Relaxed structures: Fm-3m NaF(100) on Imma SiB3(100)

8 cells of NaF(100) on 1 of SiB3(100), with [011] along [001]; the film is strained by −2.5% and −3.6% in the plane and +1.2% along its normal. The learned potential PET-MAD placed the film on the substrate, for up to three pairs of terminations. DFT then relaxed up to 6 Å on each side of the interface, with the rest of the substrate held and the rest of the film rigid, and the same atoms of each slab alone.

The strained slab of Fm-3m NaF(100) alone (64 F and 64 Na atoms), relaxed in r2SCAN+rVV10:
128
Lattice="6.1996 0 0 0 12.5422 0 0 0 30.24" pbc="T T F"
Na 0.196 1.563 7.041
Na 3.295 1.563 7.039
F 1.745 3.131 7.024
F 4.845 3.131 7.024
Na 0.195 4.698 7.039
Na 3.295 4.699 7.045
F 1.745 6.266 7.023
F 4.846 6.266 7.023
Na 0.196 7.834 7.038
Na 3.295 7.834 7.038
F 1.745 9.402 7.021
F 4.845 9.402 7.022
Na 0.194 10.97 7.039
Na 3.295 10.969 7.039
F 1.745 12.537 7.023
F 4.845 12.538 7.023
F 3.295 1.564 9.35
Na 1.745 3.132 9.345
Na 4.844 3.132 9.347
F 0.195 4.699 9.35
Na 1.744 6.267 9.347
Na 4.845 6.268 9.342
F 0.195 7.836 9.349
F 3.294 7.835 9.349
Na 1.745 9.403 9.343
Na 4.844 9.402 9.345
F 0.195 10.971 9.349
F 3.295 10.97 9.349
Na 1.745 12.539 9.346
Na 4.844 12.538 9.344
F 0.195 1.564 9.35
F 3.295 4.7 9.351
Na 0.194 1.564 11.663
Na 3.295 1.564 11.664
F 1.744 3.132 11.664
F 4.844 3.132 11.664
Na 0.194 4.699 11.664
Na 3.294 4.7 11.664
F 1.744 6.267 11.664
F 4.844 6.268 11.663
Na 0.195 7.835 11.663
Na 3.294 7.835 11.663
F 1.744 9.403 11.663
F 4.844 9.403 11.663
Na 0.194 10.971 11.662
Na 3.294 10.97 11.663
F 1.744 12.538 11.664
F 4.844 12.538 11.664
F 0.194 1.564 13.978
F 3.293 1.564 13.978
Na 1.743 3.132 13.978
Na 4.843 3.132 13.978
F 0.194 4.7 13.978
F 3.293 4.7 13.978
Na 1.743 6.268 13.978
Na 4.843 6.268 13.978
F 0.194 7.835 13.978
F 3.293 7.835 13.978
Na 1.743 9.403 13.978
Na 4.843 9.403 13.978
F 0.194 10.971 13.978
F 3.293 10.971 13.978
Na 1.743 12.539 13.978
Na 4.843 12.539 13.978
Na 0.194 1.564 16.279
Na 3.293 1.564 16.279
F 1.743 3.132 16.279
F 4.843 3.132 16.279
Na 0.194 4.7 16.279
Na 3.293 4.7 16.279
F 1.743 6.268 16.279
F 4.843 6.268 16.279
Na 0.194 7.835 16.279
Na 3.293 7.835 16.279
F 1.743 9.403 16.279
F 4.843 9.403 16.279
Na 0.194 10.971 16.279
Na 3.293 10.971 16.279
F 1.743 12.539 16.279
F 4.843 12.539 16.279
F 0.194 1.564 18.579
F 3.293 1.564 18.579
Na 1.743 3.132 18.579
Na 4.843 3.132 18.579
F 0.194 4.7 18.579
F 3.293 4.7 18.579
Na 1.743 6.268 18.579
Na 4.843 6.268 18.579
F 0.194 7.835 18.579
F 3.293 7.835 18.579
Na 1.743 9.403 18.579
Na 4.843 9.403 18.579
F 0.194 10.971 18.579
F 3.293 10.971 18.579
Na 1.743 12.539 18.579
Na 4.843 12.539 18.579
F 1.751 0 20.888
F 4.851 0 20.888
Na 0.2 1.568 20.896
Na 3.3 1.568 20.896
F 1.751 3.136 20.888
F 4.851 3.136 20.888
Na 0.2 4.703 20.896
Na 3.3 4.703 20.896
F 1.751 6.271 20.888
F 4.851 6.271 20.888
Na 0.2 7.838 20.896
Na 3.3 7.838 20.896
F 1.751 9.407 20.888
F 4.851 9.407 20.888
Na 0.2 10.974 20.896
Na 3.3 10.974 20.896
F 0.196 1.562 23.235
F 3.295 1.562 23.235
Na 1.744 3.129 23.191
Na 4.844 3.129 23.191
F 0.196 4.698 23.235
F 3.295 4.698 23.235
Na 1.744 6.265 23.191
Na 4.844 6.265 23.191
F 0.196 7.834 23.235
F 3.295 7.834 23.235
Na 1.744 9.4 23.191
Na 4.844 9.4 23.191
F 0.196 10.969 23.235
F 3.295 10.969 23.235
Na 1.744 12.536 23.191
Na 4.844 12.536 23.191

The interface (144 B, 64 F, 64 Na and 48 Si atoms), relaxed in r2SCAN+rVV10:
320
Lattice="6.1996 0 0 0 12.5422 0 0 0 57.6" pbc="T T F"
Si 3.209 9.412 7.03
Si 5.437 9.404 7.567
B 0.766 0.062 7.946
B 0.764 6.2 7.944
B 5.363 0.109 7.999
B 5.361 6.152 7.999
B 6.125 7.674 8.314
B 6.126 11.131 8.316
B 0.007 1.439 8.462
B 0.007 4.824 8.461
Si 3.087 8.169 9.053
Si 3.088 10.624 9.091
B 1.397 7.182 9.215
B 1.399 11.622 9.218
B 1.453 0.928 9.255
B 4.759 1.021 9.31
Si 3.089 2.025 9.288
Si 3.087 4.229 9.292
B 4.755 5.235 9.308
B 1.454 5.333 9.255
B 4.716 7.076 9.282
B 4.718 11.726 9.283
B 0.025 1.46 10.229
B 0.023 4.801 10.227
B 6.17 7.659 10.152
B 6.172 11.147 10.156
B 5.245 0.045 10.732
B 5.244 6.218 10.729
B 0.966 6.275 10.702
B 0.968 12.529 10.704
Si 5.812 9.402 11.178
Si 0.419 3.131 11.275
Si 3.485 9.407 11.435
Si 2.733 3.134 11.549
B 4.063 0.021 11.976
B 4.062 6.246 11.975
B 2.141 6.293 11.965
B 2.143 12.517 11.966
B 3.083 1.411 12.524
B 3.082 4.859 12.526
B 3.12 7.692 12.497
B 3.121 11.119 12.502
B 1.681 0.869 13.429
B 4.488 0.934 13.429
Si 6.184 1.94 13.429
Si 6.184 4.332 13.429
B 4.488 5.337 13.429
B 1.681 5.402 13.429
B 4.519 7.14 13.429
B 1.712 7.205 13.429
Si 0.016 8.211 13.429
Si 0.016 10.603 13.429
B 1.712 11.608 13.429
B 4.519 11.673 13.429
B 3.084 1.414 14.355
B 3.084 4.857 14.355
B 3.116 7.685 14.355
B 3.116 11.128 14.355
B 4.062 0.02 14.892
B 2.137 6.291 14.892
B 4.062 6.251 14.892
B 2.137 12.522 14.892
Si 2.706 3.136 15.365
Si 3.494 9.407 15.365
Si 0.394 3.136 15.669
Si 5.806 9.407 15.669
B 5.237 0.02 16.142
B 0.963 6.291 16.142
B 5.237 6.251 16.142
B 0.963 12.522 16.142
B 0.016 1.414 16.679
B 0.016 4.857 16.679
B 6.184 7.685 16.679
B 6.184 11.128 16.679
B 1.419 0.869 17.605
B 4.812 0.934 17.605
Si 3.116 1.94 17.605
Si 3.116 4.332 17.605
B 4.812 5.337 17.605
B 1.419 5.402 17.605
B 4.781 7.14 17.605
B 1.388 7.205 17.605
Si 3.084 8.211 17.605
Si 3.084 10.603 17.605
B 1.388 11.608 17.605
B 4.781 11.673 17.605
B 0.016 1.414 18.531
B 0.016 4.857 18.531
B 6.184 7.685 18.531
B 6.184 11.128 18.531
B 5.237 0.02 19.068
B 0.963 6.291 19.068
B 5.237 6.251 19.068
B 0.963 12.522 19.068
Si 0.394 3.136 19.541
Si 5.806 9.407 19.541
Si 2.706 3.136 19.845
Si 3.494 9.407 19.845
B 4.062 0.02 20.318
B 2.137 6.291 20.318
B 4.062 6.251 20.318
B 2.137 12.522 20.318
B 3.084 1.414 20.855
B 3.084 4.857 20.855
B 3.116 7.685 20.855
B 3.116 11.128 20.855
B 1.681 0.869 21.781
B 4.488 0.934 21.781
Si 6.184 1.94 21.781
Si 6.184 4.332 21.781
B 4.488 5.337 21.781
B 1.681 5.402 21.781
B 4.519 7.14 21.781
B 1.712 7.205 21.781
Si 0.016 8.211 21.781
Si 0.016 10.603 21.781
B 1.712 11.608 21.781
B 4.519 11.673 21.781
B 3.084 1.414 22.707
B 3.084 4.857 22.707
B 3.116 7.685 22.707
B 3.116 11.128 22.707
B 4.062 0.02 23.244
B 2.137 6.291 23.244
B 4.062 6.251 23.244
B 2.137 12.522 23.244
Si 2.706 3.136 23.717
Si 3.494 9.407 23.717
Si 0.394 3.136 24.021
Si 5.806 9.407 24.021
B 5.237 0.02 24.495
B 0.963 6.291 24.495
B 5.237 6.251 24.495
B 0.963 12.522 24.495
B 0.016 1.414 25.031
B 0.016 4.857 25.031
B 6.184 7.685 25.031
B 6.184 11.128 25.031
B 1.419 0.869 25.957
B 4.812 0.934 25.957
Si 3.116 1.94 25.957
Si 3.116 4.332 25.957
B 4.812 5.337 25.957
B 1.419 5.402 25.957
B 4.781 7.14 25.957
B 1.388 7.205 25.957
Si 3.084 8.211 25.957
Si 3.084 10.603 25.957
B 1.388 11.608 25.957
B 4.781 11.673 25.957
B 0.019 1.431 26.89
B 0.019 4.84 26.89
B 6.184 7.687 26.87
B 6.184 11.126 26.87
B 5.242 0.022 27.424
B 5.242 6.249 27.424
B 0.959 6.291 27.417
B 0.959 12.523 27.417
Si 5.843 9.407 27.856
Si 0.332 3.135 27.955
Si 3.533 9.408 28.131
Si 2.653 3.136 28.247
B 4.047 0.017 28.686
B 2.152 6.307 28.671
B 4.047 6.255 28.686
B 2.152 12.508 28.671
B 3.069 1.394 29.233
B 3.069 4.879 29.234
B 3.117 7.735 29.159
B 3.117 11.08 29.16
B 1.619 0.835 30.121
B 1.618 5.439 30.122
B 4.558 7.187 30.131
B 1.659 7.27 30.093
Si 6.193 8.301 30.115
Si 6.194 10.514 30.116
B 1.66 11.546 30.094
B 4.558 11.628 30.132
B 4.51 0.928 30.155
B 4.51 5.346 30.156
Si 6.185 1.925 30.29
Si 6.185 4.351 30.297
B 3.108 7.633 30.935
B 3.108 11.183 30.935
B 3.042 1.436 31.072
B 3.042 4.838 31.072
B 2.272 6.356 31.428
B 2.272 12.46 31.428
B 3.868 6.312 31.457
B 3.868 12.504 31.457
Si 2.533 3.137 32.013
Si 0.167 3.135 32.258
F 3.117 3.143 33.676
Na 4.846 1.554 34.472
Na 4.847 4.742 34.467
Na 1.691 7.857 34.526
Na 4.758 7.859 34.547
Na 1.691 10.982 34.527
Na 4.758 10.98 34.547
Na 1.605 1.516 34.64
Na 1.606 4.779 34.635
F 0.12 6.328 34.633
F 0.125 9.42 34.583
F 3.223 9.42 34.623
F 0.119 12.51 34.638
F 3.233 0.086 34.679
F 3.234 6.211 34.678
F 0.16 3.15 34.957
Na 0.111 0.014 36.911
F 4.742 1.604 36.922
F 4.742 4.695 36.921
Na 0.111 6.284 36.909
Na 3.228 6.301 36.929
F 1.669 7.845 36.923
F 4.772 7.856 36.931
Na 0.124 9.421 36.874
Na 3.217 9.42 36.902
F 1.669 10.995 36.924
F 4.771 10.985 36.933
Na 3.228 12.54 36.931
F 1.698 1.597 36.954
F 1.698 4.702 36.952
Na 0.114 3.15 37.074
Na 3.223 3.15 37.097
F 0.117 0.018 39.249
F 0.117 6.282 39.248
Na 1.667 7.859 39.232
Na 4.771 7.863 39.235
Na 1.667 10.983 39.232
Na 4.771 10.979 39.236
F 3.221 0.013 39.261
Na 1.669 1.566 39.278
Na 4.768 1.566 39.272
F 0.118 3.15 39.299
F 3.22 3.15 39.305
Na 1.669 4.734 39.278
Na 4.768 4.734 39.272
F 3.22 6.287 39.26
F 0.121 9.421 39.252
F 3.217 9.421 39.254
Na 0.119 0.015 41.576
Na 3.219 0.015 41.576
F 1.669 1.582 41.576
F 4.769 1.582 41.576
Na 0.119 3.15 41.576
Na 3.219 3.15 41.576
F 1.669 4.718 41.576
F 4.769 4.718 41.576
Na 0.119 6.286 41.576
Na 3.219 6.286 41.576
F 1.669 7.853 41.576
F 4.769 7.853 41.576
Na 0.119 9.421 41.576
Na 3.219 9.421 41.576
F 1.669 10.989 41.576
F 4.769 10.989 41.576
F 0.119 0.015 43.877
F 3.219 0.015 43.877
Na 1.669 1.582 43.877
Na 4.769 1.582 43.877
F 0.119 3.15 43.877
F 3.219 3.15 43.877
Na 1.669 4.718 43.877
Na 4.769 4.718 43.877
F 0.119 6.286 43.877
F 3.219 6.286 43.877
Na 1.669 7.853 43.877
Na 4.769 7.853 43.877
F 0.119 9.421 43.877
F 3.219 9.421 43.877
Na 1.669 10.989 43.877
Na 4.769 10.989 43.877
Na 0.119 0.015 46.178
Na 3.219 0.015 46.178
F 1.669 1.582 46.178
F 4.769 1.582 46.178
Na 0.119 3.15 46.178
Na 3.219 3.15 46.178
F 1.669 4.718 46.178
F 4.769 4.718 46.178
Na 0.119 6.286 46.178
Na 3.219 6.286 46.178
F 1.669 7.853 46.178
F 4.769 7.853 46.178
Na 0.119 9.421 46.178
Na 3.219 9.421 46.178
F 1.669 10.989 46.178
F 4.769 10.989 46.178
F 0.127 0.018 48.487
F 3.227 0.018 48.487
Na 1.675 1.585 48.495
Na 4.775 1.585 48.495
F 0.127 3.154 48.487
F 3.227 3.154 48.487
Na 1.675 4.721 48.495
Na 4.775 4.721 48.495
F 0.127 6.289 48.487
F 3.227 6.289 48.487
Na 1.675 7.856 48.495
Na 4.775 7.856 48.495
F 0.127 9.425 48.487
F 3.227 9.425 48.487
Na 1.675 10.992 48.495
Na 4.775 10.992 48.495
Na 0.12 0.012 50.79
Na 3.22 0.012 50.79
F 1.671 1.58 50.833
F 4.771 1.58 50.833
Na 0.12 3.147 50.79
Na 3.22 3.147 50.79
F 1.671 4.716 50.833
F 4.771 4.716 50.833
Na 0.12 6.283 50.79
Na 3.22 6.283 50.79
F 1.671 7.852 50.833
F 4.771 7.852 50.833
Na 0.12 9.418 50.79
Na 3.22 9.418 50.79
F 1.671 10.987 50.833
F 4.771 10.987 50.833
